Relaxed structures from a DFT study of N on O's site in amorphous InGaZnO4 of low density (5.24 g/cm³)

They can include metastable forms and reference structures, such as a clean host or a free molecule. Learned potentials proposed many of the starting structures, and made any amorphous part.

A periodic cell (24 Ga, 24 In, 1 N, 95 O and 24 Zn atoms, charge -1), relaxed in HSE06:
168
Lattice="13.4297 0 0 0 13.4297 0 0 0 13.4297" pbc="T T T"
In 7.526 5.111 0.015
Zn 4.238 6 0.07
O 8.908 9.772 0.282
O 5.477 10.074 0.283
O 4.35 2.131 0.522
O 12.543 2.336 0.544
O 7.083 1.631 0.561
O 10.016 1.586 0.9
O 11.329 8.009 0.856
O 1.991 0.119 1.175
Ga 9.656 11.265 1.173
O 1.832 3.028 1.323
O 8.343 6.419 1.397
In 9.408 8.108 1.51
O 7.897 3.834 1.733
O 3.673 5.235 1.692
O 5.107 12.753 1.735
In 13.257 8.215 1.798
Ga 4.859 10.844 1.751
O 12.506 13.208 1.751
In 0.553 1.349 1.97
Ga 3.622 3.389 2.01
O 8.534 12.358 2.089
Ga 6.705 2.543 2.175
In 11.203 2.863 2.158
O 3.158 10.669 2.245
Zn 9.28 0.624 2.454
O 1.722 7.75 2.519
O 10.735 10.635 2.488
Zn 2.943 12.606 2.508
O 10.813 4.766 2.773
Zn 8.841 5.106 2.818
O 6.274 10.64 2.918
O 5.165 2.956 3.009
Zn 12.398 11.659 2.964
O 0.064 9.937 3.08
In 6.7 12.73 3.078
O 7.555 1.253 3.196
In 2.42 5.944 3.208
Zn 2.099 9.49 3.303
O 0.461 4.984 3.422
O 12.152 7.402 3.412
O 12.792 2.363 3.495
O 8.815 8.407 3.461
O 10.271 1.617 3.747
Ga 12.171 5.605 3.74
O 1.698 1.523 3.826
O 2.895 3.892 3.799
Zn 9.699 10.117 3.997
Ga 1.117 3.316 4.122
Ga 6.615 9.738 4.43
O 3.046 12.546 4.406
Ga 11.82 1.131 4.619
O 8.061 5.451 4.596
O 6.245 7.975 4.589
Ga 7.984 7.277 4.699
O 12.186 12.766 4.706
In 12.679 8.834 4.822
Zn 4.451 3.249 4.886
O 3.324 6.51 4.981
Zn 8.08 1.174 5.075
O 6.639 13.095 5.107
Ga 2.56 0.675 5.198
O 2.896 9.361 5.185
O 8.135 10.571 5.168
Zn 4.439 8.072 5.383
O 11.016 9.884 5.427
Zn 3.656 11.162 5.532
O 11.909 5.471 5.553
O 4.104 1.513 5.749
O 5.494 10.488 5.737
O 6.72 2.446 5.797
O 1.004 3.686 5.926
O 0.478 7.624 6.04
O 0.296 10.322 6.024
In 7.573 4.226 6.246
O 11.816 1.977 6.279
O 8.73 7.791 6.284
Ga 6.872 11.653 6.286
Zn 11.157 4.071 6.544
Ga 1.576 9.092 6.498
In 12.171 11.628 6.485
O 8.939 0.422 6.576
O 1.436 0.674 6.648
Ga 5.666 1.038 6.566
O 4.578 4.326 6.627
In 0.284 5.579 6.624
Ga 3.489 5.803 6.653
In 9.47 9.715 6.898
O 9.4 3.598 6.971
Zn 10.063 1.792 7.279
In 0.249 2.317 7.267
O 4.543 7.301 7.26
O 3.125 11.671 7.42
O 5.87 12.787 7.431
O 10.473 11.397 7.607
O 7.136 5.588 7.748
O 2.026 5.783 7.757
O 7.833 10.923 7.811
O 12.645 4.136 7.954
In 8.882 6.787 8.088
O 2.046 8.938 8.226
In 1.529 12.726 8.209
O 5.566 1.791 8.333
Zn 4.716 3.494 8.334
Ga 5.939 6.885 8.322
Ga 4.694 11.7 8.322
O 12.989 12.302 8.295
In 9.069 12.696 8.285
O 10.022 8.532 8.52
O 5.247 10.022 8.806
Zn 1.266 7.26 8.902
O 10.477 0.791 8.953
O 7.345 7.935 9.035
O 0.412 1.454 9.125
O 12.902 6.717 9.182
Zn 12.315 0.228 9.509
O 10.075 5.82 9.451
In 3.7 8.787 9.465
In 7.209 9.972 9.604
Ga 5.952 0.7 9.749
O 7.637 13.338 9.693
In 12.363 4.816 9.896
In 11.228 7.682 9.856
O 4.811 12.64 9.906
O 4.242 4.077 10.031
O 5.089 7.001 9.982
O 2.025 12.84 10.232
O 2.425 7.406 10.432
Zn 1.644 1.38 10.523
Zn 3.554 5.775 10.529
Zn 10.226 1.768 10.566
O 8.77 11.04 10.726
O 10.852 3.587 10.781
Zn 6.838 7.237 10.96
Ga 3.468 12.106 11.089
O 3.594 10.232 11.157
Ga 9.701 5.12 11.251
O 5.822 1.488 11.397
O 0.076 4.063 11.449
Ga 8.25 12.764 11.35
O 12.003 0.88 11.466
O 11.403 8.963 11.465
O 6.441 9.138 11.474
O 8.22 6.218 11.716
O 11.303 6.193 11.66
O 9.088 0.904 11.844
N 2.551 2.185 11.92
In 4.605 3.118 11.875
Zn 10.187 10.344 11.907
Zn 12.271 2.773 12.073
O 2.684 5.435 12.323
Ga 4.677 9.265 12.317
Zn 1.989 7.364 12.372
O 8.872 3.806 12.481
Ga 11.962 7.609 12.638
O 7.061 12.252 12.601
O 3.843 12.937 12.656
In 1.565 3.817 12.835
O 5.605 4.795 12.768
O 3.849 7.803 12.916
Zn 7.224 10.339 12.935
O 10.472 11.921 13.084
In 5.714 0.272 13.248
Ga 8.639 2.126 13.171
O 0.289 7.705 13.188
Ga 2.926 1.027 13.342
In 11.543 0.261 13.407

A periodic cell (24 Ga, 24 In, 96 O and 24 Zn atoms), relaxed in r2SCAN:
168
Lattice="13.4297 0 0 0 13.4297 0 0 0 13.4297" pbc="T T T"
In 11.469 0.296 0.025
In 7.806 5.234 0.019
O 3.985 2.424 0.091
Zn 4.327 6.026 0.147
O 8.93 9.727 0.206
O 5.406 10.232 0.178
O 6.919 1.851 0.334
O 12.421 2.388 0.746
O 11.428 7.936 0.747
O 9.9 1.568 0.962
Ga 9.6 11.25 1.105
O 2 0.167 1.262
O 8.575 6.484 1.439
O 1.746 3.095 1.466
In 9.613 8.22 1.616
O 5.083 12.844 1.633
O 3.607 5.286 1.722
Ga 4.77 10.925 1.681
O 12.488 13.154 1.725
O 7.952 3.891 1.751
In 13.285 8.066 1.752
In 0.49 1.36 2.032
Ga 6.705 2.612 2.067
Ga 3.512 3.459 2.068
O 3.084 10.725 2.228
O 8.543 12.245 2.203
In 11.073 2.836 2.323
O 10.69 10.442 2.349
Zn 9.276 0.518 2.481
O 1.724 7.724 2.562
Zn 2.863 12.639 2.599
O 5.082 2.842 2.83
Zn 12.402 11.524 2.799
Zn 8.829 5.169 2.906
O 6.172 10.704 2.865
O 7.517 1.261 3.031
O 10.745 4.711 3.017
O 0.03 9.849 2.97
In 6.621 12.774 3.059
In 2.396 5.954 3.334
Zn 2.06 9.505 3.284
O 12.058 7.302 3.381
O 8.741 8.526 3.465
O 12.69 2.269 3.619
O 0.414 4.975 3.658
O 1.688 1.534 3.887
O 10.122 1.496 3.917
O 2.928 3.912 3.907
Ga 12.087 5.553 3.98
Zn 9.66 10.244 3.96
Ga 1.127 3.299 4.226
Ga 6.6 9.788 4.354
O 6.212 8.029 4.546
O 3.097 12.593 4.452
O 12.144 12.624 4.494
O 8.003 5.542 4.623
Ga 11.773 0.98 4.672
Ga 7.954 7.362 4.692
In 12.672 8.719 4.757
Zn 8.152 1.334 4.918
Zn 4.583 3.22 4.863
O 3.402 6.523 5.042
O 2.927 9.354 5.132
O 8.101 10.685 5.097
O 6.636 13.184 5.091
Ga 2.612 0.721 5.269
Zn 4.469 8.124 5.409
O 11.009 9.848 5.357
O 6.65 2.584 5.533
Zn 3.621 11.156 5.541
O 5.477 10.51 5.703
O 4.169 1.546 5.787
O 11.819 5.564 5.82
O 0.345 10.208 5.816
O 0.974 3.626 6.027
O 0.55 7.531 5.966
In 12.204 11.507 6.248
Ga 6.834 11.683 6.244
In 7.483 4.296 6.259
O 8.668 7.938 6.271
Ga 1.604 9.024 6.431
Ga 5.817 1.058 6.479
O 11.809 1.416 6.474
O 1.495 0.699 6.715
O 8.556 0.769 6.697
O 4.733 4.374 6.666
In 0.308 5.533 6.696
Ga 3.572 5.804 6.701
In 9.474 9.839 6.861
O 9.359 3.708 6.957
Zn 10.018 1.933 7.173
In 0.161 2.254 7.313
Zn 10.919 4.676 7.31
O 4.548 7.379 7.335
O 10.403 11.684 7.334
O 3.073 11.637 7.417
O 5.874 12.798 7.438
O 2.108 5.703 7.799
O 7.175 5.658 7.788
O 7.83 10.949 7.77
In 8.889 6.919 8.045
O 12.652 4.069 8.101
O 13.048 11.972 8.074
O 2.064 8.914 8.174
In 8.898 12.82 8.187
O 5.789 1.835 8.255
Zn 4.837 3.477 8.345
Ga 4.658 11.712 8.281
In 1.503 12.742 8.274
Ga 5.983 6.94 8.351
O 10.106 8.631 8.467
Zn 11.989 13.423 8.572
O 5.279 10.07 8.812
O 10.342 0.829 8.914
Zn 1.369 7.233 8.864
O 13.007 6.67 9.046
O 0.136 1.133 9.058
O 7.386 8.014 9.057
O 10.201 5.742 9.153
In 3.744 8.77 9.399
In 7.237 10.05 9.623
Ga 5.931 0.659 9.661
In 11.353 7.699 9.718
O 4.596 12.75 9.814
O 7.541 13.16 9.763
In 12.629 4.831 10.043
O 5.174 6.974 10.027
O 4.378 3.987 10.09
O 2.51 7.332 10.407
O 1.756 12.638 10.361
Zn 3.674 5.726 10.491
Zn 10.544 1.709 10.584
O 8.839 10.998 10.732
O 11.011 3.598 10.792
Zn 0.608 0.787 10.889
Zn 6.932 7.25 10.971
Ga 3.348 12.068 11.039
Ga 9.805 5.072 11.082
O 3.584 10.204 11.106
O 5.826 1.448 11.322
O 11.401 6.21 11.443
O 11.498 8.953 11.386
Ga 8.393 12.729 11.375
O 6.457 9.124 11.49
O 12.159 1.028 11.644
O 8.411 6.238 11.581
O 0.17 4.204 11.722
O 9.213 0.912 11.803
In 5.101 3.293 11.923
Zn 10.214 10.25 11.908
O 1.639 1.745 12.169
Zn 12.315 2.944 12.337
O 2.923 5.291 12.288
Zn 2.08 7.249 12.337
Ga 4.672 9.251 12.277
O 8.948 3.803 12.412
Ga 12.066 7.579 12.523
O 3.815 12.962 12.571
O 7.222 12.264 12.687
O 5.844 5.009 12.833
In 1.784 3.722 12.905
O 3.875 7.794 12.947
Zn 7.223 10.309 12.945
O 10.402 11.948 13.026
In 5.742 0.203 13.128
Ga 8.64 2.128 13.099
O 0.38 7.558 13.122
Ga 2.828 0.931 13.275
